Relaxed structures from a DFT study of an O vacancy near the interface of Al2O3 on Ga-terminated GaAs(001)

They can include metastable forms and reference structures, such as a clean host or a free molecule. Learned potentials proposed many of the starting structures, and made any amorphous part.

A reaction's end (Al56As48Ga56H4O94, charge +2), relaxed in r2SCAN:
258
Lattice="11.3358 0 0 0 11.3358 0 -0.0466 0.1965 31.2178" pbc="T T T"
Ga 8.665 8.695 0.157
Ga 2.575 8.817 0.229
Ga 8.159 2.74 0.253
O 1.714 4.083 0.278
Ga 5.788 5.508 0.312
Ga 0.132 11.251 0.304
Ga 5.271 0.471 0.49
Ga 2.863 2.901 0.984
As 9.815 4.29 1.376
As 1.258 7.151 1.469
As 7.062 7.267 1.482
As 4.101 10.056 1.703
As 9.896 10.058 1.737
As 1.337 1.327 1.913
As 6.965 1.462 1.878
As 4.368 4.446 1.95
Ga 8.46 5.742 2.898
Ga 11.222 2.97 2.972
Ga 2.691 5.847 3.023
Ga 11.299 8.534 3.04
Ga 5.612 8.608 2.99
Ga 8.453 0.046 3.187
Ga 5.703 2.972 3.319
Ga 2.788 11.346 3.291
As 1.325 4.354 4.438
As 9.849 7.127 4.433
As 9.85 1.568 4.496
As 4.163 7.231 4.45
As 7 9.962 4.521
As 4.202 1.514 4.602
As 7.137 4.439 4.557
As 1.324 9.924 4.575
Ga 11.261 0.105 5.9
Ga 2.736 2.955 5.926
Ga 5.594 5.812 5.882
Ga 11.267 5.754 5.895
Ga 8.447 8.54 5.898
Ga 5.629 0.082 5.971
Ga 8.479 2.96 5.963
Ga 2.791 8.581 5.969
As 1.338 1.509 7.338
As 7.043 1.535 7.347
As 4.19 4.377 7.303
As 1.351 7.163 7.338
As 7.009 7.179 7.346
As 9.853 10.004 7.3
As 9.882 4.359 7.371
As 4.19 10.017 7.37
Ga 8.465 0.094 8.739
Ga 5.598 2.955 8.748
Ga 2.767 0.102 8.78
Ga 11.27 2.917 8.781
Ga 2.785 5.77 8.756
Ga 8.426 5.757 8.775
Ga 5.612 8.605 8.784
Ga 11.282 8.614 8.753
As 1.371 4.342 10.137
As 9.85 7.199 10.15
As 7.047 10.04 10.147
As 4.193 1.534 10.16
As 9.853 1.492 10.19
As 7.008 4.346 10.199
As 4.168 7.207 10.182
As 1.355 10.02 10.205
Ga 11.298 5.777 11.539
Ga 5.642 0.123 11.571
Ga 2.755 2.933 11.586
Ga 8.409 2.881 11.626
Ga 5.587 5.799 11.611
Ga 8.449 8.624 11.586
Ga 11.288 0.11 11.652
Ga 2.77 8.606 11.668
As 9.901 4.327 12.903
As 1.367 1.554 13.049
As 4.129 4.378 12.965
As 1.329 7.139 13.029
As 6.986 7.275 12.98
As 9.868 9.998 13.036
As 4.258 10.066 12.991
As 6.991 1.48 13.083
Ga 8.486 5.788 14.218
Ga 2.898 0.176 14.427
Ga 5.48 2.962 14.409
Ga 11.295 3.035 14.473
Ga 2.731 5.713 14.504
Ga 11.257 8.55 14.487
Ga 5.594 8.663 14.527
Ga 8.432 11.338 14.504
As 6.997 4.463 15.542
As 1.537 9.976 15.735
As 9.873 1.513 15.789
As 9.813 7.033 15.805
As 4.073 7.265 15.8
As 4.097 1.665 15.975
As 1.261 4.415 16.022
As 7.078 9.98 16.067
Ga 8.234 2.936 16.889
Ga 0.193 0.189 16.989
Ga 5.635 5.852 17.009
Ga 5.824 0.44 17.237
Ga 8.193 8.013 17.345
Ga 2.326 2.73 17.618
Ga 0.231 6.292 17.587
Ga 2.881 8.836 17.593
O 7.009 1.806 17.86
H 4.979 4.792 17.945
H 2.705 6.347 17.984
O 6.678 7.137 17.955
H 2.948 5.648 18.087
O 1.27 1.213 18.186
O 11.222 10.323 18.398
O 8.707 3.721 18.455
O 4.423 8.476 18.595
O 4.804 11.29 18.699
Al 11.066 8.62 18.794
O 9.352 8.027 18.879
O 2.853 3.809 19.03
O 11.282 5.061 18.96
O 2.404 9.995 19.167
Al 7.55 2.432 19.495
Al 5.831 7.607 19.555
Al 1.135 11.257 19.559
Al 10.039 3.865 19.683
Al 4.115 9.77 19.816
Al 5.218 0.824 20.144
O 6.38 3.776 20.063
Al 4.385 4.03 20.125
Al 1.37 4.733 20.188
O 4.879 6.05 20.183
O 6.933 0.772 20.306
O 9.148 2.294 20.282
O 1.85 6.611 20.299
O 0.35 3.142 20.362
O 7.321 6.889 20.423
O 6.094 9.323 20.413
Al 8.85 7.683 20.614
O -0.021 8.58 20.57
O 10.892 11.265 20.733
O 4.359 2.244 20.758
Al 7.246 5.172 20.817
O 9.051 4.894 20.868
O 1.866 0.843 21.006
Al 3.449 6.698 21.044
O 3.88 8.439 21.129
O 8.735 9.359 21.142
Al 7.336 10.507 21.21
O 4.302 11.024 21.195
Al 9.74 1.116 21.343
O 3.053 4.657 21.278
Al 0.544 7.059 21.438
Al 10.412 9.793 21.587
Al 0.902 2.169 21.677
O 0.314 5.266 21.691
Al 3.382 1.179 21.86
O 9.895 7.117 22.046
O 8.562 0.247 22.222
Al 5.024 9.259 22.284
Al 9.989 5.234 22.415
O 6.752 5.182 22.524
O 10.77 1.813 22.621
O 2.177 2.708 22.816
O 6.469 10.32 22.844
O 3.539 6.561 22.908
Al 2.964 4.466 23.039
O 1.038 7.671 23.035
O 6.045 7.857 23.034
O 6.669 2.089 23.264
O 9.021 3.827 23.313
Al 5.383 6.172 23.33
O 10.763 9.692 23.315
O 3.99 0.819 23.482
Al 7.229 3.772 23.513
O 4.616 4.369 23.612
O 3.715 9.385 23.605
Al 7.661 0.333 23.763
Al 2.632 7.905 23.82
Al 10.64 7.604 23.852
Al 9.845 2.431 24.007
O 10.622 5.809 24.043
Al 7.151 8.838 24.096
O 1.493 0.673 24.292
Al 5.339 1.595 24.289
Al 0.379 10.655 24.482
Al 3.078 10.874 24.481
Al 1.54 2.55 24.628
O 2.022 4.42 24.564
O 8.253 10.174 24.564
O 8.775 7.794 24.684
O 8.758 1.38 24.849
O 11.158 3.065 24.962
O 1.76 9.667 25.029
O 5.287 6.271 25.081
O 6.425 0.479 25.222
O 6.804 4.195 25.155
Al 4.993 4.44 25.405
Al 10.863 4.782 25.413
O 4.671 2.634 25.516
O 2.315 7.163 25.486
Al 9.476 9.375 25.523
O 11.012 8.164 25.586
O 6.113 8.94 25.622
O 10.605 10.769 25.834
Al 2.239 5.44 26.027
O 3.987 11.375 25.96
O 9.383 5.112 26.342
Al 5.845 7.32 26.346
Al 1.328 8.447 26.254
Al 7.79 1.143 26.43
O 2.03 2.293 26.389
Al 5.651 10.504 26.383
Al 8.957 7.078 26.512
Al 3.706 1.717 26.615
Al 7.594 4.555 26.707
O 3.749 4.845 26.658
O 0.621 5.213 26.749
O 7.332 6.487 26.817
O 7.925 2.774 27.049
O 8.861 8.892 27.107
O 4.603 7.213 27.589
Al 10.543 11.084 27.562
O 6.677 11.484 27.627
O 9.074 0.673 27.815
Al 0.868 2.29 27.788
O 6.056 4.512 27.81
O 2.093 9.001 27.771
O 4.84 9.817 27.864
O 0.707 0.545 28.032
O 10.679 3.15 28
O 9.947 6.902 28.003
Al 10.405 5.159 28.107
O 4.358 1.671 28.229
Al 4.516 5.518 28.267
Al 9.018 2.648 28.438
Al 3.752 8.521 28.404
O 11.01 9.687 28.51
O 8.645 4.501 28.777
Al 9.659 8.535 28.764
Al 4.845 11.304 28.774
Al 1.43 10.345 28.917
O 1.859 2.822 29.145
O 3.071 5.339 29.167
Al 7.699 11.447 29.223
Al 6.966 4.86 29.293
O 3.034 11.277 29.305
Al 3.145 1.706 29.542
O 0.114 5.341 29.587
O 5.712 6.052 29.727
O 8.429 9.834 29.72
Al 1.721 4.559 29.813
O 8.29 1.839 29.889
O 3.527 8.453 30.087
O 6.016 11.442 30.098
H 10.771 0.964 30.402
O 9.787 7.718 30.477
O 1.173 10.135 30.706
O 6.897 4.222 30.932
O 3.942 1.967 31.07
Ga 10.86 6.256 31.127
